Relaxed surfaces of Ni2In3 (P-3m1)

Miller indices refer to the conventional cell with roughly a = 4.4 Å, c = 5.3 Å. A slab's termination, or an adsorbate's site, needn't be the most stable one. Unless it was free, the lattice is the bulk crystal's, which may come from another functional.

A (0001) slab (6 In and 4 Ni atoms), relaxed in RPBE:
10
Lattice="4.4927 0 0 -2.2463 3.8908 0 0 0 23.5669" pbc="T T F"
In 0 2.594 7.147
Ni 2.246 1.297 8.304
In 0 0 9.006
Ni 0 2.594 9.913
In 2.246 1.297 10.95
In 0 2.594 12.617
Ni 2.246 1.297 13.654
In 0 0 14.561
Ni 0 2.594 15.263
In 2.246 1.297 16.42

A (0001) slab with H added as an adsorbate (1 H, 18 In and 12 Ni atoms), relaxed in RPBE with the first 18 atoms held:
31
Lattice="0 7.7815 0 -6.739 3.8908 0 0 0 23.5669" pbc="T T F"
In -4.493 2.594 5.897
In 0 2.594 5.897
In -2.246 6.485 5.897
Ni -2.246 1.297 7.054
Ni -4.493 5.188 7.054
Ni 0 5.188 7.054
In 0 0 7.756
In -2.246 3.891 7.756
In -4.493 7.782 7.756
Ni -4.493 2.594 8.663
Ni 0 2.594 8.663
Ni -2.246 6.485 8.663
In -2.246 1.297 9.7
In -4.493 5.188 9.7
In 0 5.188 9.7
In -4.493 2.594 11.367
In 0 2.594 11.367
In -2.246 6.485 11.367
Ni -2.25 1.305 12.416
Ni -4.48 5.18 12.408
Ni -0.009 5.187 12.416
In -0.009 0.027 13.27
In -2.236 3.885 13.278
In -4.52 7.776 13.27
Ni -4.513 2.609 14.009
Ni -2.27 6.494 14.009
Ni -0.024 2.607 14.075
In -4.398 5.133 15.19
In -0.016 5.299 15.174
In -2.351 9.036 15.174
H -6.355 6.263 15.55

A (0001) slab with H added as an adsorbate (1 H, 18 In and 12 Ni atoms), relaxed in RPBE with the first 18 atoms held:
31
Lattice="0 7.7815 0 -6.739 3.8908 0 0 0 23.5669" pbc="T T F"
In -4.493 2.594 5.897
In 0 2.594 5.897
In -2.246 6.485 5.897
Ni -2.246 1.297 7.054
Ni -4.493 5.188 7.054
Ni 0 5.188 7.054
In 0 0 7.756
In -2.246 3.891 7.756
In -4.493 7.782 7.756
Ni -4.493 2.594 8.663
Ni 0 2.594 8.663
Ni -2.246 6.485 8.663
In -2.246 1.297 9.7
In -4.493 5.188 9.7
In 0 5.188 9.7
In -4.493 2.594 11.367
In 0 2.594 11.367
In -2.246 6.485 11.367
Ni -2.246 1.297 12.392
Ni -4.493 5.188 12.392
Ni 0 5.188 12.598
In -2.241 3.894 13.351
In -4.498 7.785 13.351
In 0 7.775 13.351
Ni -4.471 2.607 13.976
Ni 0 2.568 13.976
Ni -2.268 6.497 13.976
In -2.246 1.297 15.15
In -4.493 5.188 15.15
In 0 5.188 15.254
H 0 5.188 16.994

A (0001) slab with CO added as an adsorbate (1 C, 18 In, 12 Ni and 1 O atoms), relaxed in RPBE with the first 18 atoms held:
32
Lattice="0 7.7815 0 -6.739 3.8908 0 0 0 23.5669" pbc="T T F"
In -4.493 2.594 5.897
In 0 2.594 5.897
In -2.246 6.485 5.897
Ni -2.246 1.297 7.054
Ni -4.493 5.188 7.054
Ni 0 5.188 7.054
In 0 0 7.756
In -2.246 3.891 7.756
In -4.493 7.782 7.756
Ni -4.493 2.594 8.663
Ni 0 2.594 8.663
Ni -2.246 6.485 8.663
In -2.246 1.297 9.7
In -4.493 5.188 9.7
In 0 5.188 9.7
In -4.493 2.594 11.367
In 0 2.594 11.367
In -2.246 6.485 11.367
Ni -2.239 1.292 12.448
Ni -4.493 5.197 12.448
Ni -0.007 5.184 12.449
In -6.682 3.858 13.244
In -2.302 3.859 13.241
In -4.492 7.847 13.244
Ni 0 2.594 13.97
Ni -2.246 6.485 13.97
Ni -4.492 2.594 14.171
In -1.928 1.114 15.254
In -0.321 5.002 15.255
In -4.492 5.555 15.254
C -4.496 10.373 15.939
O -4.502 10.368 17.112

A (0001) slab (18 In and 12 Ni atoms), relaxed in RPBE with the first 18 atoms held:
30
Lattice="0 7.7815 0 -6.739 3.8908 0 0 0 23.5669" pbc="T T F"
In -4.493 2.594 5.897
In 0 2.594 5.897
In -2.246 6.485 5.897
Ni -2.246 1.297 7.054
Ni -4.493 5.188 7.054
Ni 0 5.188 7.054
In 0 0 7.756
In -2.246 3.891 7.756
In -4.493 7.782 7.756
Ni -4.493 2.594 8.663
Ni 0 2.594 8.663
Ni -2.246 6.485 8.663
In -2.246 1.297 9.7
In -4.493 5.188 9.7
In 0 5.188 9.7
In -4.493 2.594 11.367
In 0 2.594 11.367
In -2.246 6.485 11.367
Ni -2.245 1.296 12.406
Ni -4.493 5.189 12.406
Ni -0.001 5.187 12.406
In -6.736 3.889 13.31
In -2.249 3.889 13.31
In -4.493 7.785 13.31
Ni -4.493 2.594 14.011
Ni 0 2.594 14.008
Ni -2.246 6.485 14.008
In -2.239 1.293 15.153
In -4.493 5.196 15.153
In -0.007 5.183 15.153
